Relaxed structures from a DFT study of interstitial K at the 30° Shockley partial in Si (Fd-3m)

They can include metastable forms and reference structures, such as a clean host or a free molecule. Learned potentials proposed many of the starting structures, and made any amorphous part.

The defect in the perfect supercell (KSi576, net moment 1 μB), relaxed in r2SCAN:
577
Lattice="20.0042 -18.8602 0 20.0042 18.8602 0 0 0 15.3993" pbc="T T T"
Si 20.003 -16.498 0.001
Si 22.226 -15.718 0.002
Si 22.227 -13.359 0.002
Si 15.565 -13.336 0.001
Si 17.79 -12.559 0
Si 24.45 -12.579 0.002
Si 11.112 -10.204 0
Si 17.789 -10.205 0
Si 24.45 -10.218 0.003
Si 13.337 -9.423 0
Si 20.013 -9.425 0
Si 26.674 -9.439 0.002
Si 13.338 -7.069 0
Si 20.015 -7.071 -0.001
Si 8.886 -6.285 0
Si 15.563 -6.288 0
Si 22.239 -6.284 -0.001
Si 28.927 -6.293 0
Si 8.887 -3.931 0
Si 15.564 -3.933 0
Si 22.239 -3.928 0
Si 11.112 -3.15 0
Si 17.789 -3.151 0
Si 4.435 -3.146 -0.001
Si 24.461 -3.139 0.001
Si 4.437 -0.791 0
Si 11.113 -0.796 0
Si 17.788 -0.796 0
Si 24.457 -0.781 0.002
Si 37.786 -0.775 -0.001
Si 0 0 0.004
Si 6.662 -0.012 0
Si 13.337 -0.016 0
Si 20.009 -0.005 0
Si 26.676 0.011 0.004
Si 33.344 0.055 0.007
Si 6.659 2.342 0.001
Si 13.338 2.339 0.001
Si 20.008 2.352 0.001
Si 26.674 2.369 0.003
Si 33.346 2.403 0.01
Si 8.885 3.116 0.003
Si 15.564 3.114 0.002
Si 22.229 3.142 0.001
Si 28.889 3.175 0.007
Si 35.573 3.173 0.001
Si 8.88 5.468 0.004
Si 15.567 5.466 0.007
Si 22.226 5.5 0.001
Si 28.89 5.526 0.002
Si 11.108 6.233 0.009
Si 17.782 6.272 0.003
Si 24.447 6.29 0
Si 31.116 6.302 0
Si 11.106 8.581 0.015
Si 17.781 8.63 0.004
Si 24.445 8.647 0
Si 20 9.426 0.001
Si 26.666 9.438 0
Si 19.995 11.784 0.001
Si 26.665 11.793 0
Si 22.217 12.572 0
Si 22.216 14.929 -0.001
Si 31.083 -2.968 0.069
Si 31.087 -0.64 0.054
Si 13.369 9.274 0.057
Si 13.379 11.608 0.079
Si 18.893 -15.711 1.926
Si 18.894 -13.354 1.925
Si 25.559 -13.367 1.926
Si 14.449 -12.558 1.927
Si 21.117 -12.572 1.926
Si 14.45 -10.204 1.926
Si 21.119 -10.215 1.926
Si 27.783 -10.23 1.926
Si 9.999 -9.422 1.925
Si 16.675 -9.425 1.925
Si 23.341 -9.431 1.927
Si 9.999 -7.067 1.925
Si 16.677 -7.07 1.925
Si 23.351 -7.073 1.923
Si 30.007 -7.093 1.932
Si 12.225 -6.287 1.925
Si 18.902 -6.289 1.924
Si 25.576 -6.286 1.921
Si 32.219 -6.294 1.906
Si 5.548 -3.928 1.924
Si 12.225 -3.932 1.925
Si 18.903 -3.935 1.924
Si 25.574 -3.925 1.924
Si 32.229 -3.914 1.899
Si 14.45 -3.151 1.925
Si 7.773 -3.148 1.925
Si 21.125 -3.145 1.925
Si 27.799 -3.141 1.919
Si 34.449 -3.123 1.923
Si 1.111 -0.785 1.927
Si 7.775 -0.793 1.925
Si 14.451 -0.797 1.925
Si 21.122 -0.788 1.925
Si 27.785 -0.774 1.93
Si 34.449 -0.759 1.923
Si 3.333 -0.002 1.927
Si 10 -0.015 1.926
Si 16.675 -0.016 1.926
Si 23.342 0.001 1.926
Si 36.675 0.011 1.923
Si 10 2.338 1.928
Si 16.677 2.338 1.928
Si 3.332 2.355 1.926
Si 23.341 2.358 1.926
Si 36.674 2.369 1.924
Si 5.555 3.136 1.926
Si 12.225 3.114 1.93
Si 18.895 3.134 1.926
Si 25.561 3.15 1.927
Si 32.224 3.175 1.933
Si 12.227 5.466 1.936
Si 18.894 5.491 1.928
Si 25.559 5.508 1.926
Si 32.228 5.526 1.929
Si 7.778 6.272 1.926
Si 21.114 6.284 1.926
Si 27.778 6.304 1.928
Si 21.112 8.642 1.926
Si 27.778 8.658 1.926
Si 10.002 9.407 1.929
Si 16.67 9.42 1.928
Si 23.333 9.431 1.925
Si 16.651 11.787 1.92
Si 23.33 11.788 1.925
Si 18.878 12.574 1.922
Si 25.551 12.578 1.923
Si 18.882 14.935 1.922
Si 21.107 15.717 1.924
Si 29.973 0.095 1.98
Si 29.988 2.431 1.955
Si 14.463 6.212 1.952
Si 14.481 8.549 1.983
Si 20.001 -18.858 3.85
Si 20.002 -16.5 3.85
Si 15.559 -13.351 3.85
Si 17.782 -12.57 3.85
Si 17.784 -10.213 3.85
Si 13.338 -7.068 3.85
Si 20.014 -7.074 3.849
Si 26.679 -7.077 3.85
Si 8.885 -6.283 3.849
Si 15.563 -6.289 3.85
Si 22.237 -6.288 3.849
Si 8.887 -3.929 3.849
Si 15.565 -3.934 3.849
Si 28.903 -3.928 3.847
Si 35.556 -3.921 3.848
Si 11.112 -3.15 3.85
Si 17.79 -3.155 3.849
Si 4.438 -3.143 3.85
Si 31.123 -3.14 3.84
Si 17.789 -0.802 3.847
Si 31.114 -0.771 3.848
Si 37.782 -0.779 3.849
Si 20.008 -0.007 3.849
Si 33.336 0.013 3.85
Si 20.008 2.351 3.85
Si 33.336 2.372 3.85
Si 22.228 3.142 3.85
Si 35.561 3.151 3.849
Si 22.226 5.5 3.85
Si 24.446 6.292 3.85
Si 24.445 8.649 3.85
Si 26.664 9.446 3.847
Si 13.335 11.786 3.842
Si 19.992 11.787 3.849
Si 26.663 11.798 3.848
Si 15.552 12.58 3.848
Si 22.216 12.575 3.849
Si 22.218 14.932 3.849
Si 17.775 15.722 3.849
Si 22.226 -15.717 3.85
Si 22.227 -13.36 3.85
Si 24.45 -12.577 3.85
Si 11.111 -10.201 3.852
Si 24.452 -10.22 3.85
Si 13.336 -9.423 3.85
Si 20.008 -9.43 3.85
Si 26.675 -9.435 3.85
Si 28.899 -6.288 3.853
Si 22.237 -3.931 3.85
Si 24.459 -3.143 3.85
Si 4.443 -0.787 3.851
Si 11.114 -0.796 3.85
Si 24.45 -0.784 3.853
Si 6.666 -0.005 3.85
Si 13.338 -0.017 3.851
Si 26.67 0.003 3.853
Si 13.34 2.336 3.854
Si 6.667 2.351 3.85
Si 26.672 2.365 3.852
Si 8.89 3.132 3.85
Si 15.569 3.106 3.861
Si 28.881 3.189 3.872
Si 8.891 5.489 3.851
Si 15.573 5.456 3.871
Si 28.884 5.538 3.863
Si 11.115 6.269 3.852
Si 17.783 6.278 3.852
Si 31.113 6.306 3.853
Si 11.117 8.628 3.853
Si 17.783 8.639 3.853
Si 13.337 9.418 3.851
Si 20.003 9.429 3.852
Si 18.891 -15.714 5.774
Si 18.893 -13.357 5.774
Si 25.561 -13.364 5.775
Si 14.447 -12.566 5.774
Si 21.117 -12.574 5.775
Si 14.448 -10.21 5.774
Si 21.119 -10.217 5.774
Si 27.786 -10.223 5.775
Si 9.997 -9.416 5.774
Si 16.672 -9.428 5.774
Si 23.342 -9.432 5.775
Si 9.999 -7.064 5.774
Si 16.676 -7.073 5.774
Si 23.346 -7.074 5.775
Si 30.011 -7.079 5.776
Si 12.224 -6.286 5.774
Si 18.901 -6.291 5.775
Si 25.568 -6.288 5.775
Si 32.23 -6.285 5.777
Si 5.55 -3.926 5.774
Si 12.226 -3.932 5.774
Si 18.901 -3.936 5.775
Si 25.571 -3.929 5.775
Si 32.226 -3.921 5.777
Si 14.451 -3.154 5.774
Si 7.775 -3.145 5.774
Si 21.123 -3.147 5.775
Si 27.793 -3.141 5.776
Si 34.447 -3.134 5.776
Si 1.108 -0.784 5.774
Si 7.779 -0.79 5.774
Si 14.453 -0.801 5.774
Si 21.117 -0.79 5.775
Si 27.788 -0.781 5.775
Si 34.446 -0.775 5.775
Si 3.331 -0.001 5.774
Si 10.002 -0.009 5.774
Si 16.68 -0.029 5.774
Si 23.335 0 5.775
Si 30.011 0.005 5.775
Si 36.671 0.006 5.775
Si 10.003 2.347 5.774
Si 16.685 2.32 5.775
Si 3.332 2.356 5.774
Si 23.337 2.358 5.775
Si 30.004 2.371 5.775
Si 36.672 2.364 5.774
Si 5.556 3.139 5.774
Si 12.227 3.127 5.774
Si 18.897 3.134 5.775
Si 25.557 3.148 5.775
Si 32.226 3.158 5.774
Si 12.228 5.484 5.775
Si 18.897 5.494 5.775
Si 25.557 5.508 5.775
Si 32.226 5.515 5.774
Si 7.78 6.279 5.775
Si 14.449 6.272 5.775
Si 21.116 6.285 5.775
Si 27.768 6.326 5.774
Si 14.447 8.636 5.776
Si 21.116 8.643 5.775
Si 27.773 8.674 5.774
Si 10.005 9.422 5.775
Si 16.667 9.428 5.776
Si 23.335 9.434 5.775
Si 16.661 11.788 5.776
Si 23.328 11.79 5.775
Si 18.884 12.576 5.775
Si 25.551 12.579 5.774
Si 18.884 14.934 5.775
Si 21.108 15.718 5.775
Si 20.002 -18.858 7.699
Si 20.002 -16.5 7.699
Si 22.226 -15.717 7.699
Si 15.559 -13.351 7.699
Si 22.227 -13.36 7.699
Si 17.782 -12.57 7.699
Si 24.45 -12.577 7.699
Si 11.111 -10.201 7.697
Si 17.784 -10.213 7.699
Si 24.452 -10.219 7.7
Si 13.336 -9.422 7.698
Si 20.008 -9.43 7.699
Si 26.675 -9.435 7.7
Si 13.338 -7.068 7.698
Si 20.014 -7.074 7.7
Si 26.679 -7.076 7.701
Si 8.885 -6.283 7.699
Si 15.563 -6.288 7.699
Si 22.237 -6.288 7.701
Si 28.9 -6.288 7.7
Si 8.887 -3.929 7.699
Si 15.564 -3.934 7.7
Si 22.237 -3.93 7.7
Si 28.904 -3.928 7.705
Si 35.556 -3.921 7.704
Si 11.112 -3.15 7.699
Si 17.79 -3.155 7.701
Si 4.438 -3.143 7.699
Si 24.459 -3.143 7.701
Si 31.123 -3.139 7.713
Si 4.443 -0.787 7.698
Si 11.114 -0.796 7.698
Si 17.789 -0.802 7.702
Si 24.45 -0.784 7.697
Si 31.114 -0.771 7.703
Si 37.782 -0.78 7.7
Si 6.666 -0.005 7.698
Si 13.339 -0.017 7.697
Si 20.008 -0.007 7.7
Si 26.67 0.003 7.698
Si 33.336 0.014 7.7
Si 13.34 2.336 7.695
Si 6.667 2.351 7.699
Si 20.008 2.351 7.7
Si 26.672 2.365 7.698
Si 33.337 2.373 7.699
Si 8.89 3.132 7.699
Si 15.569 3.106 7.688
Si 22.228 3.142 7.7
Si 28.881 3.19 7.678
Si 35.561 3.152 7.7
Si 8.891 5.489 7.699
Si 15.573 5.456 7.679
Si 22.226 5.5 7.7
Si 28.884 5.539 7.686
Si 11.115 6.27 7.698
Si 17.783 6.278 7.698
Si 24.446 6.292 7.7
Si 31.113 6.306 7.695
Si 11.117 8.628 7.697
Si 17.783 8.639 7.698
Si 24.445 8.649 7.7
Si 13.337 9.418 7.701
Si 20.003 9.429 7.698
Si 26.664 9.446 7.702
Si 13.335 11.786 7.712
Si 19.992 11.788 7.702
Si 26.663 11.799 7.7
Si 15.552 12.579 7.704
Si 22.216 12.575 7.701
Si 22.218 14.932 7.7
Si 17.775 15.722 7.701
Si 18.893 -15.711 9.623
Si 18.895 -13.354 9.623
Si 25.559 -13.367 9.623
Si 14.45 -12.557 9.622
Si 21.117 -12.572 9.623
Si 14.45 -10.204 9.622
Si 21.119 -10.215 9.623
Si 27.782 -10.23 9.624
Si 9.999 -9.421 9.624
Si 16.675 -9.424 9.623
Si 23.341 -9.431 9.623
Si 9.999 -7.067 9.624
Si 16.677 -7.07 9.624
Si 23.351 -7.072 9.627
Si 30.007 -7.093 9.621
Si 12.225 -6.286 9.624
Si 18.902 -6.289 9.625
Si 25.576 -6.286 9.63
Si 32.218 -6.293 9.648
Si 5.548 -3.928 9.625
Si 12.225 -3.932 9.624
Si 18.903 -3.935 9.626
Si 25.575 -3.925 9.627
Si 14.45 -3.151 9.624
Si 7.773 -3.148 9.624
Si 21.125 -3.145 9.625
Si 27.8 -3.14 9.634
Si 34.448 -3.123 9.628
Si 1.111 -0.785 9.622
Si 7.775 -0.793 9.623
Si 14.451 -0.797 9.624
Si 21.122 -0.788 9.624
Si 27.786 -0.773 9.621
Si 34.449 -0.759 9.626
Si 3.333 -0.002 9.622
Si 10 -0.015 9.623
Si 16.675 -0.016 9.624
Si 23.343 0.001 9.624
Si 36.675 0.011 9.626
Si 29.974 0.096 9.571
Si 10 2.338 9.621
Si 16.677 2.338 9.621
Si 3.332 2.355 9.623
Si 23.341 2.359 9.624
Si 29.988 2.432 9.595
Si 36.674 2.369 9.625
Si 5.555 3.136 9.623
Si 12.225 3.114 9.62
Si 18.895 3.134 9.624
Si 25.561 3.151 9.623
Si 32.225 3.176 9.616
Si 12.227 5.466 9.614
Si 18.894 5.492 9.623
Si 25.559 5.508 9.623
Si 32.228 5.527 9.619
Si 14.463 6.211 9.599
Si 7.778 6.273 9.623
Si 21.114 6.284 9.624
Si 27.778 6.305 9.62
Si 14.482 8.548 9.568
Si 21.112 8.642 9.624
Si 27.778 8.659 9.623
Si 10.002 9.407 9.622
Si 16.671 9.42 9.623
Si 23.333 9.431 9.625
Si 16.652 11.787 9.633
Si 23.33 11.788 9.624
Si 18.879 12.574 9.629
Si 25.551 12.578 9.625
Si 18.882 14.935 9.628
Si 21.107 15.717 9.625
Si 32.229 -3.912 9.655
Si 20.003 -16.498 11.548
Si 22.226 -15.718 11.547
Si 22.227 -13.359 11.547
Si 15.565 -13.336 11.547
Si 17.79 -12.559 11.548
Si 24.45 -12.579 11.548
Si 11.112 -10.204 11.549
Si 17.789 -10.205 11.548
Si 24.45 -10.218 11.546
Si 13.337 -9.423 11.549
Si 20.013 -9.425 11.549
Si 26.674 -9.439 11.548
Si 13.338 -7.069 11.549
Si 20.015 -7.07 11.55
Si 8.886 -6.285 11.549
Si 15.563 -6.288 11.549
Si 8.887 -3.93 11.549
Si 15.564 -3.933 11.549
Si 11.112 -3.15 11.549
Si 17.789 -3.151 11.549
Si 4.435 -3.146 11.55
Si 31.084 -2.966 11.486
Si 4.437 -0.791 11.549
Si 11.113 -0.796 11.549
Si 17.788 -0.796 11.549
Si 24.457 -0.781 11.549
Si 31.088 -0.638 11.498
Si 0 0 11.545
Si 6.662 -0.012 11.548
Si 13.337 -0.016 11.549
Si 20.009 -0.005 11.549
Si 26.676 0.011 11.546
Si 33.346 0.055 11.542
Si 6.659 2.342 11.548
Si 13.338 2.339 11.548
Si 20.008 2.352 11.549
Si 26.674 2.369 11.547
Si 33.347 2.404 11.538
Si 8.885 3.116 11.547
Si 15.565 3.114 11.548
Si 22.229 3.142 11.549
Si 28.89 3.176 11.543
Si 35.573 3.173 11.548
Si 8.879 5.468 11.546
Si 15.567 5.466 11.543
Si 22.226 5.5 11.549
Si 28.89 5.527 11.546
Si 11.108 6.233 11.541
Si 17.782 6.272 11.548
Si 24.447 6.29 11.549
Si 31.116 6.302 11.548
Si 11.106 8.581 11.535
Si 17.781 8.63 11.547
Si 24.445 8.647 11.549
Si 13.369 9.273 11.493
Si 20 9.426 11.55
Si 26.666 9.438 11.549
Si 13.379 11.607 11.473
Si 19.995 11.784 11.549
Si 26.665 11.793 11.549
Si 22.218 12.572 11.549
Si 22.216 14.929 11.55
Si 26.694 -7.072 11.558
Si 22.239 -6.284 11.55
Si 28.928 -6.293 11.553
Si 22.239 -3.927 11.55
Si 28.927 -3.912 11.565
Si 35.535 -3.914 11.565
Si 24.461 -3.139 11.55
Si 37.786 -0.775 11.55
Si 15.54 12.567 11.572
Si 17.764 15.718 11.554
Si 18.92 -15.675 13.474
Si 25.533 -13.4 13.474
Si 18.912 -13.328 13.474
Si 14.45 -12.56 13.474
Si 21.131 -12.556 13.474
Si 27.717 -10.31 13.475
Si 14.45 -10.205 13.474
Si 21.129 -10.204 13.474
Si 9.999 -9.422 13.474
Si 16.675 -9.425 13.474
Si 23.35 -9.423 13.474
Si 29.921 -7.253 13.476
Si 9.999 -7.067 13.474
Si 16.677 -7.07 13.474
Si 23.354 -7.067 13.475
Si 12.225 -6.287 13.474
Si 18.901 -6.287 13.474
Si 25.577 -6.279 13.475
K 32.225 -5.062 13.471
Si 5.549 -3.93 13.474
Si 12.225 -3.932 13.474
Si 18.902 -3.932 13.474
Si 25.576 -3.921 13.475
Si 14.45 -3.151 13.474
Si 7.773 -3.148 13.474
Si 21.125 -3.144 13.475
Si 27.795 -3.123 13.476
Si 34.526 -2.969 13.476
Si 32.23 -2.296 13.479
Si 1.1 -0.791 13.474
Si 7.774 -0.793 13.474
Si 14.451 -0.796 13.474
Si 21.123 -0.787 13.474
Si 27.789 -0.759 13.475
Si 34.514 -0.641 13.474
Si 3.322 -0.012 13.474
Si 9.999 -0.014 13.474
Si 16.676 -0.016 13.474
Si 23.344 0.001 13.475
Si 29.998 0.056 13.475
Si 36.74 0.093 13.474
Si 3.318 2.341 13.474
Si 9.999 2.34 13.474
Si 16.677 2.338 13.474
Si 23.342 2.359 13.475
Si 29.995 2.405 13.474
Si 36.71 2.428 13.474
Si 5.539 3.112 13.474
Si 12.224 3.117 13.474
Si 18.896 3.134 13.475
Si 25.563 3.149 13.475
Si 32.23 3.166 13.474
Si 12.224 5.47 13.475
Si 18.894 5.492 13.475
Si 25.559 5.507 13.474
Si 32.229 5.52 13.474
Si 7.747 6.214 13.475
Si 14.457 6.232 13.475
Si 21.114 6.283 13.475
Si 27.779 6.304 13.474
Si 14.463 8.581 13.475
Si 21.112 8.641 13.475
Si 27.779 8.658 13.474
Si 9.937 9.273 13.475
Si 16.671 9.407 13.475
Si 23.333 9.431 13.475
Si 12.226 11.103 13.476
Si 16.669 11.767 13.476
Si 23.33 11.788 13.475
Si 18.886 12.57 13.475
Si 25.553 12.575 13.474
Si 18.877 14.929 13.475
Si 21.102 15.713 13.474
Si 26.693 -7.072 15.393
Si 28.925 -3.913 15.388
Si 35.535 -3.914 15.386
Si 15.54 12.566 15.379
Si 17.765 15.718 15.396
